Relaxed surfaces of Nb3O (R-3c)

Miller indices refer to the conventional cell with roughly a = 5.3 Å, c = 15.1 Å. A slab's termination, or an adsorbate's site, needn't be the most stable one. Unless it was free, the lattice is the bulk crystal's, which may come from another functional.

A (10-14) slab (18 Nb and 6 O atoms), relaxed in r2SCAN:
24
Lattice="5.2417 0 0 0 7.8532 0 0 0 22.447" pbc="T T F"
Nb 0.686 1.418 7.822
Nb 4.556 5.345 7.822
O 2.563 0.551 8.313
O 2.679 4.477 8.313
Nb 3.417 2.473 8.512
Nb 1.825 6.4 8.512
Nb 0.891 3.671 9.245
Nb 4.35 7.598 9.245
Nb 1.772 0.815 10.356
Nb 3.47 4.742 10.356
O 0 0 11.223
Nb 4.389 1.963 11.223
O 0 3.927 11.223
Nb 0.853 5.89 11.223
Nb 1.772 3.112 12.091
Nb 3.47 7.038 12.091
Nb 0.891 0.255 13.202
Nb 4.35 4.182 13.202
Nb 3.417 1.454 13.935
Nb 1.825 5.38 13.935
O 2.563 3.376 14.134
O 2.679 7.303 14.134
Nb 0.686 2.508 14.625
Nb 4.556 6.435 14.625

A (10-14) slab with F added as an adsorbate (1 F, 36 Nb and 12 O atoms), relaxed in r2SCAN with the first 28 atoms held:
49
Lattice="5.2417 7.8532 0 -5.2417 7.8532 0 0 0 22.447" pbc="T T F"
Nb 0.686 1.418 6.572
Nb -0.686 5.345 6.572
Nb 0.686 9.272 6.572
Nb -0.686 13.198 6.572
O -2.563 4.477 7.063
O 2.679 4.477 7.063
O -2.679 8.404 7.063
O 2.563 8.404 7.063
Nb -3.417 6.4 7.262
Nb 1.825 6.4 7.262
Nb -1.825 10.326 7.262
Nb 3.417 10.326 7.262
Nb 0.891 3.671 7.995
Nb -0.891 7.598 7.995
Nb 4.35 7.598 7.995
Nb 0.891 11.525 7.995
Nb -1.772 4.742 9.106
Nb -3.47 8.668 9.106
Nb 1.772 8.668 9.106
Nb -1.772 12.595 9.106
O 0 0 9.973
Nb -0.853 1.963 9.973
O 0 3.927 9.973
Nb 0.853 5.89 9.973
O 0 7.853 9.973
Nb -0.853 9.817 9.973
O 0 11.78 9.973
Nb 0.853 13.743 9.973
Nb 3.461 7.032 10.839
Nb 1.768 10.97 10.832
Nb 1.781 3.13 10.852
Nb -1.773 7.026 10.871
Nb -4.373 8.09 11.931
Nb 0.902 8.086 11.942
Nb -0.893 4.181 11.956
Nb -0.873 12.091 11.961
Nb -3.452 5.369 12.734
Nb 1.875 5.399 12.703
Nb -1.846 9.318 12.675
Nb 3.425 9.309 12.679
O -2.594 7.324 12.912
O 2.703 7.309 12.891
O -2.673 11.247 12.887
O 2.558 11.226 12.864
Nb 0.669 2.508 13.346
Nb 0.671 10.325 13.303
Nb -0.719 6.432 13.37
Nb -0.664 14.392 13.55
F 0.925 13.848 14.688

A (11-23) slab (48 Nb and 16 O atoms), relaxed in r2SCAN with the first 30 atoms held:
64
Lattice="9.0788 0 0 -3.0263 11.2975 0 0 0 24.0667" pbc="T T F"
Nb 6.053 2.115 10.642
Nb 4.539 7.764 10.642
Nb 0.036 2.144 10.698
Nb 2.99 2.144 10.698
Nb -1.477 7.793 10.698
Nb 1.477 7.793 10.698
O 4.539 3.648 10.873
O 3.026 9.297 10.873
Nb -0.036 5.152 11.047
Nb 6.089 5.152 11.047
Nb -1.549 10.8 11.047
Nb 4.576 10.8 11.047
Nb 3.026 5.181 11.103
Nb 1.513 10.83 11.103
O 7.566 1.432 12.033
O 6.053 7.08 12.033
Nb 1.513 3.331 12.964
Nb 4.576 3.36 13.019
Nb 7.529 3.36 13.019
Nb 0 8.98 12.964
Nb 3.063 9.009 13.019
Nb 6.016 9.009 13.019
O 0 4.864 13.194
O -1.513 10.513 13.194
Nb 0 0.748 13.425
Nb 3.063 0.719 13.369
Nb 6.016 0.719 13.369
Nb -1.513 6.397 13.425
Nb 1.549 6.368 13.369
Nb 4.503 6.368 13.369
O 6.043 4.593 7.517
O -0.01 2.453 8.313
O -1.584 8.088 8.348
Nb 6.008 6.432 8.396
Nb 7.494 0.803 8.487
Nb 1.273 0.809 8.636
Nb 4.789 0.854 8.634
Nb 7.521 3.838 8.644
Nb 3.257 6.575 8.626
Nb 4.563 3.895 8.714
Nb -0.223 6.484 8.659
Nb 3.065 9.522 8.709
Nb 6.005 9.541 8.842
Nb 1.521 3.863 8.893
Nb 0.045 9.501 8.892
O 3.019 0.195 9.653
O 1.516 5.84 9.653
O 3.024 2.671 14.414
O 1.521 8.317 14.413
Nb 3.018 4.648 15.174
Nb 1.468 10.309 15.175
Nb 4.587 10.269 15.225
Nb 1.282 1.936 15.44
Nb 4.763 2.028 15.408
Nb -0.024 4.617 15.353
Nb 6.097 4.673 15.423
Nb -0.249 7.658 15.433
Nb 3.266 7.703 15.431
Nb -1.551 10.288 15.358
Nb 6.124 7.709 15.58
O 6.124 0.424 15.719
Nb 7.61 2.08 15.671
O 4.55 6.059 15.754
O 7.575 3.919 16.55

A (11-23) slab (48 Nb and 16 O atoms), relaxed in r2SCAN with the first 33 atoms held:
64
Lattice="9.0788 0 0 -3.0263 11.2975 0 0 0 24.0667" pbc="T T F"
O 6.043 4.593 6.267
O -0.01 2.453 7.063
Nb 6.008 6.432 7.146
O -1.584 8.088 7.098
Nb 7.494 0.803 7.237
Nb 1.273 0.809 7.386
Nb 4.789 0.854 7.384
Nb 7.521 3.838 7.394
Nb -0.223 6.484 7.409
Nb 3.257 6.575 7.376
Nb 4.563 3.895 7.464
Nb 3.065 9.522 7.459
Nb 1.521 3.863 7.643
Nb 0.045 9.501 7.642
Nb 6.005 9.541 7.592
O 3.019 0.195 8.403
O 1.516 5.84 8.403
Nb 0.036 2.144 9.448
Nb 2.99 2.144 9.448
Nb 6.053 2.115 9.392
Nb -1.477 7.793 9.448
Nb 1.477 7.793 9.448
Nb 4.539 7.764 9.392
O 4.539 3.648 9.623
O 3.026 9.297 9.623
Nb -0.036 5.152 9.797
Nb 6.089 5.152 9.797
Nb -1.549 10.8 9.797
Nb 4.576 10.8 9.797
Nb 3.026 5.181 9.853
Nb 1.513 10.83 9.853
O 7.566 1.432 10.783
O 6.053 7.08 10.783
Nb 1.584 3.499 11.722
Nb 4.617 3.533 11.83
Nb 0.098 9.114 11.757
Nb 6.223 8.903 11.855
Nb 3.415 9.134 11.903
Nb 7.661 3.249 11.983
O -0.06 4.895 12.035
Nb 4.252 6.403 11.986
O -1.527 10.577 12.014
Nb -0.146 0.607 12.146
Nb 2.967 0.818 12.124
Nb 5.929 0.771 12.182
Nb 7.297 6.147 12.197
Nb 1.329 6.522 12.181
O 2.999 2.781 13.16
O 1.145 8.259 13.445
Nb 1.443 10.3 13.942
Nb 1.104 2.069 14.051
Nb 3.034 4.688 14.128
Nb -0.771 7.781 14.102
Nb 4.551 10.307 14.131
Nb 4.696 2.088 14.163
Nb -0.041 4.608 14.182
Nb -1.66 10.335 14.152
Nb 2.925 7.526 14.315
Nb 5.538 7.698 14.295
Nb 5.972 4.829 14.387
O 6.023 0.437 14.544
Nb 7.456 2.127 14.516
O 4.311 6.023 15.102
O 7.542 3.986 15.371

A (11-23) slab with F added as an adsorbate (1 F, 48 Nb and 16 O atoms), relaxed in r2SCAN with the first 33 atoms held:
65
Lattice="9.0788 0 0 -3.0263 11.2975 0 0 0 24.0667" pbc="T T F"
O 6.043 4.593 6.267
O -0.01 2.453 7.063
Nb 6.008 6.432 7.146
O -1.584 8.088 7.098
Nb 7.494 0.803 7.237
Nb 1.273 0.809 7.386
Nb 4.789 0.854 7.384
Nb 7.521 3.838 7.394
Nb -0.223 6.484 7.409
Nb 3.257 6.575 7.376
Nb 4.563 3.895 7.464
Nb 3.065 9.522 7.459
Nb 1.521 3.863 7.643
Nb 0.045 9.501 7.642
Nb 6.005 9.541 7.592
O 3.019 0.195 8.403
O 1.516 5.84 8.403
Nb 0.036 2.144 9.448
Nb 2.99 2.144 9.448
Nb 6.053 2.115 9.392
Nb -1.477 7.793 9.448
Nb 1.477 7.793 9.448
Nb 4.539 7.764 9.392
O 4.539 3.648 9.623
O 3.026 9.297 9.623
Nb -0.036 5.152 9.797
Nb 6.089 5.152 9.797
Nb -1.549 10.8 9.797
Nb 4.576 10.8 9.797
Nb 3.026 5.181 9.853
Nb 1.513 10.83 9.853
O 7.566 1.432 10.783
O 6.053 7.08 10.783
Nb 1.579 3.529 11.731
Nb 0.15 9.202 11.814
Nb 7.693 3.266 11.886
Nb 4.223 6.482 11.937
Nb 6.209 8.932 11.867
Nb 5.757 0.758 11.982
O -0.058 4.948 12.041
Nb 3.406 9.224 11.995
O -1.549 10.58 12.023
Nb 2.849 0.902 12.066
Nb 4.777 3.532 12.057
Nb 8.818 0.523 12.171
Nb 7.326 6.212 12.203
Nb 1.376 6.529 12.294
O 2.865 2.777 13.227
O 1.177 8.277 13.467
Nb 0.911 2.045 14.039
Nb 2.885 4.713 14.083
Nb -0.799 7.914 14.075
Nb -0.213 4.51 14.162
Nb 1.541 10.294 14.196
Nb -1.41 10.516 14.163
Nb 4.64 10.531 14.22
Nb 4.328 1.664 14.292
Nb 5.846 4.949 14.256
Nb 5.524 7.831 14.274
Nb 6.98 2.121 14.364
Nb 2.94 7.628 14.494
O 4.204 6.083 15.022
O 5.963 0.364 15.052
O 7.298 3.938 15.268
F 2.01 8.942 15.82

A (11-23) slab with F added as an adsorbate (1 F, 48 Nb and 16 O atoms), relaxed in r2SCAN with the first 33 atoms held:
65
Lattice="9.0788 0 0 -3.0263 11.2975 0 0 0 24.0667" pbc="T T F"
O 6.043 4.593 6.267
O -0.01 2.453 7.063
Nb 6.008 6.432 7.146
O -1.584 8.088 7.098
Nb 7.494 0.803 7.237
Nb 1.273 0.809 7.386
Nb 4.789 0.854 7.384
Nb 7.521 3.838 7.394
Nb -0.223 6.484 7.409
Nb 3.257 6.575 7.376
Nb 4.563 3.895 7.464
Nb 3.065 9.522 7.459
Nb 1.521 3.863 7.643
Nb 0.045 9.501 7.642
Nb 6.005 9.541 7.592
O 3.019 0.195 8.403
O 1.516 5.84 8.403
Nb 0.036 2.144 9.448
Nb 2.99 2.144 9.448
Nb 6.053 2.115 9.392
Nb -1.477 7.793 9.448
Nb 1.477 7.793 9.448
Nb 4.539 7.764 9.392
O 4.539 3.648 9.623
O 3.026 9.297 9.623
Nb -0.036 5.152 9.797
Nb 6.089 5.152 9.797
Nb -1.549 10.8 9.797
Nb 4.576 10.8 9.797
Nb 3.026 5.181 9.853
Nb 1.513 10.83 9.853
O 7.566 1.432 10.783
O 6.053 7.08 10.783
Nb 1.619 3.529 11.751
Nb 0.155 9.197 11.846
Nb 7.728 3.254 11.903
Nb 6.239 8.91 11.889
Nb 5.797 0.751 11.986
O -0.039 4.935 12.03
Nb 4.234 6.483 11.968
Nb 3.431 9.264 11.952
O -1.54 10.571 12.035
Nb 2.873 0.879 12.1
Nb 4.801 3.539 12.075
Nb 8.857 0.543 12.155
Nb 7.298 6.152 12.165
Nb 1.338 6.551 12.233
O 2.912 2.766 13.25
O 1.185 8.286 13.467
Nb 0.936 2.012 14.036
Nb 2.928 4.696 14.114
Nb -0.794 7.774 14.105
Nb -0.164 4.574 14.173
Nb -1.489 10.411 14.169
Nb 4.427 1.668 14.259
Nb 5.884 4.943 14.291
Nb 2.992 7.591 14.32
Nb 5.567 7.787 14.319
Nb 1.72 10.323 14.289
Nb 4.669 10.48 14.258
Nb 7.077 2.139 14.388
O 6.051 0.392 15.089
O 4.239 6.062 15.092
O 7.375 3.958 15.288
F 0.013 9.473 15.474

A (11-23) slab (48 Nb and 16 O atoms), relaxed in r2SCAN with the first 33 atoms held:
64
Lattice="9.0788 0 0 -3.0263 11.2975 0 0 0 24.0667" pbc="T T F"
O 6.043 4.593 6.267
O -0.01 2.453 7.063
Nb 6.008 6.432 7.146
O -1.584 8.088 7.098
Nb 7.494 0.803 7.237
Nb 1.273 0.809 7.386
Nb 4.789 0.854 7.384
Nb 7.521 3.838 7.394
Nb -0.223 6.484 7.409
Nb 3.257 6.575 7.376
Nb 4.563 3.895 7.464
Nb 3.065 9.522 7.459
Nb 1.521 3.863 7.643
Nb 0.045 9.501 7.642
Nb 6.005 9.541 7.592
O 3.019 0.195 8.403
O 1.516 5.84 8.403
Nb 0.036 2.144 9.448
Nb 2.99 2.144 9.448
Nb 6.053 2.115 9.392
Nb -1.477 7.793 9.448
Nb 1.477 7.793 9.448
Nb 4.539 7.764 9.392
O 4.539 3.648 9.623
O 3.026 9.297 9.623
Nb -0.036 5.152 9.797
Nb 6.089 5.152 9.797
Nb -1.549 10.8 9.797
Nb 4.576 10.8 9.797
Nb 3.026 5.181 9.853
Nb 1.513 10.83 9.853
O 7.566 1.432 10.783
O 6.053 7.08 10.783
Nb 1.598 3.539 11.747
Nb 0.149 9.215 11.804
Nb 7.712 3.26 11.9
Nb 6.23 8.915 11.877
Nb 3.433 9.237 11.943
Nb 5.775 0.748 11.994
O -0.054 4.944 12.044
Nb 4.234 6.474 11.961
O -1.552 10.581 12.034
Nb 2.856 0.898 12.075
Nb 4.799 3.545 12.079
Nb 8.829 0.525 12.171
Nb 7.309 6.193 12.206
Nb 1.343 6.548 12.221
O 2.892 2.785 13.232
O 1.221 8.306 13.398
Nb 0.917 2.035 14.039
Nb 2.916 4.709 14.108
Nb -0.748 7.913 14.08
Nb -0.182 4.532 14.17
Nb 1.64 10.27 14.226
Nb -1.446 10.459 14.178
Nb 4.604 10.462 14.249
Nb 4.372 1.669 14.263
Nb 5.862 4.935 14.298
Nb 2.98 7.608 14.338
Nb 5.561 7.809 14.308
Nb 7.021 2.113 14.382
O 5.961 0.365 15.068
O 4.235 6.069 15.086
O 7.342 3.935 15.283
